Relaxed surfaces of CuAl (C2/m)

Miller indices refer to the conventional cell with roughly a = 12.1 Å, b = 4.1 Å, c = 6.9 Å, beta = 125.0°. A slab's termination, or an adsorbate's site, needn't be the most stable one. Unless it was free, the lattice is the bulk crystal's, which may come from another functional.

A (010) slab with Cl added as an adsorbate (25 Al, 1 Cl and 25 Cu atoms), relaxed in RPBE with the first 30 atoms held:
51
Lattice="6.9904 0 0 0.0079 10.0178 0 0 0 22.4146" pbc="T T F"
Al 2.666 3.743 5.724
Al 0.004 5.009 5.722
Al 4.332 6.275 5.724
Cu 0 0 5.767
Cu 2.428 1.083 5.791
Cu 0.255 2.574 5.833
Cu 6.743 7.444 5.833
Cu 4.57 8.935 5.791
Al 4.93 1.529 5.872
Al 2.068 8.489 5.872
Al 5.675 3.465 7.809
Cu 3.499 5.009 7.836
Al 1.323 6.552 7.809
Al 3.495 0 7.873
Al 0.864 1.185 7.85
Cu 3.407 2.442 7.918
Cu 1.184 3.918 7.925
Cu 5.815 6.1 7.925
Cu 3.592 7.576 7.918
Al 6.135 8.833 7.85
Cu 0 0 9.957
Cu 2.371 1.086 9.957
Al 4.882 1.582 9.957
Cu 0.164 2.57 9.957
Al 2.705 3.807 9.957
Al 0.004 5.009 9.957
Al 4.293 6.21 9.957
Cu 6.835 7.448 9.957
Al 2.116 8.436 9.957
Cu 4.627 8.932 9.957
Al 3.495 0 12.029
Cu 3.42 2.447 11.998
Cu 1.174 3.944 11.997
Cu 5.824 6.074 11.997
Cu 3.579 7.571 11.998
Al 0.851 1.196 12.062
Al 5.675 3.465 12.113
Cu 3.499 5.009 12.103
Al 1.323 6.553 12.112
Al 6.147 8.822 12.062
Al 4.921 1.51 14.013
Al 2.077 8.508 14.013
Cu 2.421 1.032 14.137
Cu 0.214 2.563 14.097
Cu 6.784 7.455 14.097
Cu 4.577 8.985 14.137
Cu 0 0 14.154
Al 2.555 3.569 14.156
Al 0.004 5.009 14.177
Al 4.443 6.448 14.156
Cl 3.498 5.009 15.799

A (010) slab with Cl added as an adsorbate (25 Al, 1 Cl and 25 Cu atoms), relaxed in RPBE with the first 30 atoms held:
51
Lattice="6.9904 0 0 0.0079 10.0178 0 0 0 22.4146" pbc="T T F"
Al 2.666 3.743 5.724
Al 0.004 5.009 5.722
Al 4.332 6.275 5.724
Cu 0 0 5.767
Cu 2.428 1.083 5.791
Cu 0.255 2.574 5.833
Cu 6.743 7.444 5.833
Cu 4.57 8.935 5.791
Al 4.93 1.529 5.872
Al 2.068 8.489 5.872
Al 5.675 3.465 7.809
Cu 3.499 5.009 7.836
Al 1.323 6.552 7.809
Al 3.495 0 7.873
Al 0.864 1.185 7.85
Cu 3.407 2.442 7.918
Cu 1.184 3.918 7.925
Cu 5.815 6.1 7.925
Cu 3.592 7.576 7.918
Al 6.135 8.833 7.85
Cu 0 0 9.957
Cu 2.371 1.086 9.957
Al 4.882 1.582 9.957
Cu 0.164 2.57 9.957
Al 2.705 3.807 9.957
Al 0.004 5.009 9.957
Al 4.293 6.21 9.957
Cu 6.835 7.448 9.957
Al 2.116 8.436 9.957
Cu 4.627 8.932 9.957
Al 0.852 1.219 12.05
Cu 3.41 2.427 11.969
Cu 1.17 3.929 11.988
Cu 5.827 6.077 11.961
Al 6.155 8.846 12.031
Al 3.469 10.004 12.022
Al 5.667 3.472 12.079
Cu 3.48 5.006 12.104
Al 1.334 6.563 12.113
Cu 3.622 7.566 12.085
Al 4.927 1.584 14.04
Cu 6.695 7.441 14.022
Cu 4.632 9.073 14.033
Cu 0.023 0.016 14.134
Cu 2.431 1.049 14.105
Cu 0.259 2.575 14.078
Al 2.039 8.47 14.1
Al 2.674 3.654 14.162
Al 0.004 5.003 14.191
Al 4.373 6.156 14.193
Cl 3.164 7.237 15.951

A (010) slab with Cl added as an adsorbate (25 Al, 1 Cl and 25 Cu atoms), relaxed in RPBE with the first 30 atoms held:
51
Lattice="6.9904 0 0 0.0079 10.0178 0 0 0 22.4146" pbc="T T F"
Al 2.666 3.743 5.724
Al 0.004 5.009 5.722
Al 4.332 6.275 5.724
Cu 0 0 5.767
Cu 2.428 1.083 5.791
Cu 0.255 2.574 5.833
Cu 6.743 7.444 5.833
Cu 4.57 8.935 5.791
Al 4.93 1.529 5.872
Al 2.068 8.489 5.872
Al 5.675 3.465 7.809
Cu 3.499 5.009 7.836
Al 1.323 6.552 7.809
Al 3.495 0 7.873
Al 0.864 1.185 7.85
Cu 3.407 2.442 7.918
Cu 1.184 3.918 7.925
Cu 5.815 6.1 7.925
Cu 3.592 7.576 7.918
Al 6.135 8.833 7.85
Cu 0 0 9.957
Cu 2.371 1.086 9.957
Al 4.882 1.582 9.957
Cu 0.164 2.57 9.957
Al 2.705 3.807 9.957
Al 0.004 5.009 9.957
Al 4.293 6.21 9.957
Cu 6.835 7.448 9.957
Al 2.116 8.436 9.957
Cu 4.627 8.932 9.957
Al 3.495 0 12.03
Al 0.889 1.152 12.035
Cu 3.408 2.435 11.965
Cu 1.181 3.932 12.045
Cu 3.499 5.009 12.046
Cu 5.818 6.086 12.045
Cu 3.591 7.582 11.965
Al 6.109 8.866 12.035
Al 5.663 3.465 12.116
Al 1.335 6.553 12.116
Al 4.931 1.524 14.033
Cu 0.284 2.534 14.006
Cu 6.714 7.484 14.006
Al 2.067 8.494 14.033
Cu 0 0 14.13
Cu 2.436 1.055 14.121
Cu 4.563 8.963 14.121
Al 2.776 3.687 14.16
Al 4.223 6.331 14.16
Al 0.004 5.009 14.261
Cl 0.004 5.009 16.45

A (51-1) slab with Cl added as an adsorbate (25 Al, 1 Cl and 25 Cu atoms), relaxed in RPBE with the first 27 atoms held:
51
Lattice="8.123 0 0 -0.1497 8.7078 0 0 0 22.8675" pbc="T T F"
Al 6.015 0.059 5.929
Al 2.083 6.102 5.861
Cu 4.038 1.604 5.952
Al 5.794 5.815 5.996
Cu 2.034 0.019 6.127
Cu 3.805 4.295 6.079
Cu -0.027 4.564 6.059
Al 6.109 2.985 6.23
Cu 7.891 7.149 6.202
Al 1.701 2.547 6.27
Al 0.154 0.428 7.763
Al 3.679 8.691 7.946
Cu 1.884 4.507 8.008
Al 3.916 2.939 8.132
Cu 7.988 2.921 8.058
Cu 5.977 7.432 8.127
Al 4.02 5.868 8.225
Cu 1.672 7.189 8.17
Cu 5.94 1.324 8.367
Al 7.638 5.459 8.383
Al 6.228 3.371 9.868
Cu 7.881 7.465 9.997
Al 1.686 2.909 10.07
Cu 7.85 1.399 10.179
Cu 4.018 1.603 10.188
Al 1.798 5.854 10.184
Cu 5.859 5.854 10.184
Al 2.058 0.102 10.284
Cu 3.852 4.238 10.397
Al 5.489 8.334 10.462
Cu 5.931 1.68 11.926
Al 4.072 6.273 11.936
Al 7.943 0.054 12.211
Cu 1.896 4.516 12.173
Al 7.711 5.839 12.182
Cu 3.912 0.08 12.297
Cu 5.748 4.297 12.327
Cu 1.728 7.219 12.332
Al 8.038 3.014 12.404
Al 3.582 2.554 12.601
Cu 3.78 4.609 13.993
Al 2.077 0.461 14.071
Al 5.769 0.048 14.174
Cu 1.705 2.997 14.222
Cu 3.653 7.162 14.283
Cu 7.94 7.444 14.263
Cu 7.877 1.363 14.368
Al 5.873 2.875 14.424
Al 5.921 5.953 14.427
Al 1.547 5.662 14.483
Cl 6.269 4.4 16.236

A (51-1) slab with Cl added as an adsorbate (25 Al, 1 Cl and 25 Cu atoms), relaxed in RPBE with the first 27 atoms held:
51
Lattice="8.123 0 0 -0.1497 8.7078 0 0 0 22.8675" pbc="T T F"
Al 6.015 0.059 5.929
Al 2.083 6.102 5.861
Cu 4.038 1.604 5.952
Al 5.794 5.815 5.996
Cu 2.034 0.019 6.127
Cu 3.805 4.295 6.079
Cu -0.027 4.564 6.059
Al 6.109 2.985 6.23
Cu 7.891 7.149 6.202
Al 1.701 2.547 6.27
Al 0.154 0.428 7.763
Al 3.679 8.691 7.946
Cu 1.884 4.507 8.008
Al 3.916 2.939 8.132
Cu 7.988 2.921 8.058
Cu 5.977 7.432 8.127
Al 4.02 5.868 8.225
Cu 1.672 7.189 8.17
Cu 5.94 1.324 8.367
Al 7.638 5.459 8.383
Al 6.228 3.371 9.868
Cu 7.881 7.465 9.997
Al 1.686 2.909 10.07
Cu 7.85 1.399 10.179
Cu 4.018 1.603 10.188
Al 1.798 5.854 10.184
Cu 5.859 5.854 10.184
Al 2.055 0.105 10.263
Cu 3.819 4.247 10.381
Al 5.485 8.344 10.472
Al 4.092 6.286 11.943
Cu 5.915 1.687 11.971
Al 7.933 0.058 12.202
Cu 5.746 4.289 12.209
Al 7.709 5.829 12.172
Cu 3.86 0.084 12.289
Cu 1.914 4.544 12.267
Cu 1.698 7.215 12.323
Al 8.05 3.015 12.392
Al 3.564 2.571 12.595
Cu 3.858 4.593 14.044
Al 5.738 0.033 14.092
Al 2.023 0.407 14.104
Cu 7.885 7.445 14.243
Cu 1.728 2.942 14.29
Cu 3.631 7.159 14.282
Cu 7.807 1.385 14.357
Al 5.842 2.947 14.383
Al 5.907 5.93 14.352
Al 1.573 5.714 14.596
Cl 1.147 4.358 16.335

A (51-1) slab with Cl added as an adsorbate (25 Al, 1 Cl and 25 Cu atoms), relaxed in RPBE with the first 27 atoms held:
51
Lattice="8.123 0 0 -0.1497 8.7078 0 0 0 22.8675" pbc="T T F"
Al 6.015 0.059 5.929
Al 2.083 6.102 5.861
Cu 4.038 1.604 5.952
Al 5.794 5.815 5.996
Cu 2.034 0.019 6.127
Cu 3.805 4.295 6.079
Cu -0.027 4.564 6.059
Al 6.109 2.985 6.23
Cu 7.891 7.149 6.202
Al 1.701 2.547 6.27
Al 0.154 0.428 7.763
Al 3.679 8.691 7.946
Cu 1.884 4.507 8.008
Al 3.916 2.939 8.132
Cu 7.988 2.921 8.058
Cu 5.977 7.432 8.127
Al 4.02 5.868 8.225
Cu 1.672 7.189 8.17
Cu 5.94 1.324 8.367
Al 7.638 5.459 8.383
Al 6.228 3.371 9.868
Cu 7.881 7.465 9.997
Al 1.686 2.909 10.07
Cu 7.85 1.399 10.179
Cu 4.018 1.603 10.188
Al 1.798 5.854 10.184
Cu 5.859 5.854 10.184
Al 2.078 0.084 10.302
Cu 3.832 4.25 10.359
Al 5.5 8.365 10.494
Al 4.088 6.269 11.957
Al 7.983 0.033 12.197
Cu 5.96 1.645 12.175
Cu 5.723 4.279 12.214
Cu 1.92 4.536 12.195
Al 7.69 5.837 12.151
Cu 3.9 0.081 12.319
Al 8.052 3.046 12.348
Cu 1.713 7.187 12.36
Al 3.588 2.574 12.577
Al 2.072 0.444 14.072
Cu 3.807 4.598 14.073
Cu 7.89 1.394 14.238
Cu 1.706 2.983 14.208
Al 5.577 8.688 14.215
Cu 3.59 7.117 14.281
Cu 7.903 7.429 14.285
Al 5.91 3.062 14.447
Al 5.929 5.884 14.413
Al 1.481 5.596 14.507
Cl 5.317 1.507 16.148

A (31-3) slab (25 Al and 25 Cu atoms), relaxed in RPBE:
50
Lattice="8.709 0 0 -2.9442 8.1929 0 0 0 22.8645" pbc="T T F"
Al 2.597 5.852 7.135
Al 5.789 1.992 7.223
Al 2.807 2.139 7.204
Cu 7.138 4.012 7.347
Cu 4.507 4.2 7.34
Cu 4.152 7.97 7.367
Al -0.012 1.884 7.521
Cu 0.031 6.016 7.483
Cu 1.553 8.126 7.54
Al 6.226 6.306 7.678
Al -0.439 7.93 9.037
Al -0.011 4.183 9.221
Al 2.873 4.072 9.338
Cu 4.22 6.113 9.292
Cu 4.17 1.836 9.408
Cu -2.938 8.178 9.356
Cu 1.601 6.313 9.522
Cu 1.542 2.048 9.6
Al 5.759 3.905 9.567
Al 6.188 0.27 9.68
Al -0.469 1.775 11.091
Al 5.716 6.318 11.211
Cu 4.219 0.019 11.335
Cu 1.567 0.196 11.446
Cu 5.761 2.074 11.432
Cu 1.246 3.953 11.418
Al -0.066 6.171 11.432
Cu -1.406 4.129 11.529
Al 2.861 6.024 11.653
Al 3.281 2.374 11.773
Al 5.333 3.879 13.185
Al 5.762 0.244 13.298
Cu 1.27 2.101 13.265
Cu -1.733 6.029 13.343
Al 8.648 0.077 13.527
Cu 7.352 2.313 13.457
Cu 2.807 4.164 13.508
Cu 4.357 6.228 13.573
Al -0.12 8.159 13.644
Al 0.307 4.412 13.827
Al 2.351 6.036 15.186
Al 2.825 2.265 15.344
Cu 7.024 4.216 15.324
Cu -0.163 6.326 15.382
Cu 4.383 0.137 15.517
Cu 4.425 4.371 15.498
Cu 4.071 8.142 15.524
Al 5.732 2.157 15.642
Al 0.006 2.01 15.661
Al 5.98 6.49 15.729

A (31-3) slab with Cl added as an adsorbate (25 Al, 1 Cl and 25 Cu atoms), relaxed in RPBE with the first 29 atoms held:
51
Lattice="-2.9442 8.1929 0 -8.709 0 0 0 0 22.8645" pbc="T T F"
Al -6.112 5.852 5.885
Al -2.92 1.992 5.973
Al -5.902 2.139 5.954
Cu -1.571 4.012 6.097
Cu -4.202 4.2 6.09
Cu -4.557 7.97 6.117
Cu -8.678 6.016 6.233
Al -8.721 1.884 6.271
Cu -7.156 8.126 6.29
Al -2.483 6.306 6.428
Al -9.148 7.93 7.787
Al -8.72 4.183 7.971
Cu -4.489 6.113 8.042
Al -5.836 4.072 8.088
Cu -2.938 8.178 8.106
Cu -4.539 1.836 8.158
Cu -7.167 2.048 8.35
Al -2.95 3.905 8.317
Cu -7.108 6.313 8.272
Al -2.521 0.27 8.43
Al -9.178 1.775 9.841
Al -2.993 6.318 9.961
Cu -4.49 0.019 10.085
Cu -7.142 0.196 10.196
Cu -2.948 2.074 10.182
Cu -7.463 3.953 10.168
Al -8.775 6.171 10.182
Cu -10.115 4.129 10.279
Al -5.848 6.024 10.403
Al -5.442 2.375 10.504
Al -3.379 3.892 11.896
Al -2.91 0.236 12.024
Cu -7.418 2.095 12.104
Cu -10.439 6.024 12.089
Cu -1.372 2.327 12.165
Al -0.052 0.075 12.274
Cu -5.902 4.165 12.265
Cu -4.339 6.234 12.31
Al -8.847 8.136 12.407
Al -8.396 4.412 12.568
Al -6.349 6.035 13.901
Al -5.682 2.261 13.968
Cu -1.683 4.211 14.041
Cu -8.855 6.309 14.137
Cu -4.292 0.116 14.233
Cu -4.229 4.403 14.208
Al -8.895 1.964 14.347
Cu -4.651 8.092 14.282
Al -2.945 2.146 14.431
Al -2.697 6.499 14.476
Cl -7.2 2.259 15.882

A (31-3) slab with Cl added as an adsorbate (25 Al, 1 Cl and 25 Cu atoms), relaxed in RPBE with the first 29 atoms held:
51
Lattice="-2.9442 8.1929 0 -8.709 0 0 0 0 22.8645" pbc="T T F"
Al -6.112 5.852 5.885
Al -2.92 1.992 5.973
Al -5.902 2.139 5.954
Cu -1.571 4.012 6.097
Cu -4.202 4.2 6.09
Cu -4.557 7.97 6.117
Cu -8.678 6.016 6.233
Al -8.721 1.884 6.271
Cu -7.156 8.126 6.29
Al -2.483 6.306 6.428
Al -9.148 7.93 7.787
Al -8.72 4.183 7.971
Cu -4.489 6.113 8.042
Al -5.836 4.072 8.088
Cu -2.938 8.178 8.106
Cu -4.539 1.836 8.158
Cu -7.167 2.048 8.35
Al -2.95 3.905 8.317
Cu -7.108 6.313 8.272
Al -2.521 0.27 8.43
Al -9.178 1.775 9.841
Al -2.993 6.318 9.961
Cu -4.49 0.019 10.085
Cu -7.142 0.196 10.196
Cu -2.948 2.074 10.182
Cu -7.463 3.953 10.168
Al -8.775 6.171 10.182
Cu -10.115 4.129 10.279
Al -5.848 6.024 10.403
Al -5.426 2.376 10.515
Al -3.398 3.866 11.892
Al -2.91 0.238 12.004
Cu -7.44 2.111 12.003
Cu -1.366 2.303 12.177
Cu -5.896 4.178 12.249
Cu -10.429 6.051 12.15
Al -8.737 0.083 12.324
Cu -4.337 6.237 12.297
Al -8.805 8.13 12.37
Al -8.388 4.434 12.581
Al -6.314 6.049 13.929
Al -5.86 2.263 14.02
Cu -1.716 4.195 13.958
Cu -4.295 0.148 14.22
Cu -4.277 4.361 14.224
Cu -8.823 6.301 14.195
Cu -4.65 8.173 14.231
Al -8.727 2.059 14.372
Al -2.974 2.17 14.397
Al -2.827 6.433 14.565
Cl -10.134 6.939 16.253
